Relaxed structures from a DFT study of the gas-phase ligand exchange Rh(CH2CHCH2)(CO)2 + SiH3N(CH3)2 → Rh(N(CH3)2)(CO)2 + SiH3CH2CHCH2

They can include metastable forms and fragments. Learned potentials proposed many of the starting structures.

The products' complex (7 C, 14 H, 1 N, 2 O, 1 Rh and 1 Si atoms, singlet), relaxed in ωB97X-D3(BJ):
26
pbc="F F F"
Rh 0.244 1.111 -1.05
C 1.074 -0.064 1.843
H 1.347 0.124 2.896
H 1.846 -0.741 1.45
C 1.151 1.261 1.148
H 2.153 1.633 0.891
C 0.104 2.136 1.034
H 0.275 3.193 0.82
H -0.891 1.859 1.395
C 0.075 0.531 -2.838
O -0.015 0.206 -3.924
C 0.859 2.805 -1.619
O 1.239 3.823 -1.967
C 0.54 -1.802 -0.85
H 0.528 -1.959 -1.945
H 1.57 -1.548 -0.561
H 0.281 -2.768 -0.377
N -0.392 -0.758 -0.419
C -1.725 -1.08 -0.929
H -2.1 -2.007 -0.454
H -2.432 -0.273 -0.687
H -1.739 -1.243 -2.023
Si -0.63 -0.923 1.827
H -0.819 -1.079 3.331
H -0.719 -2.365 1.455
H -1.825 -0.074 1.553
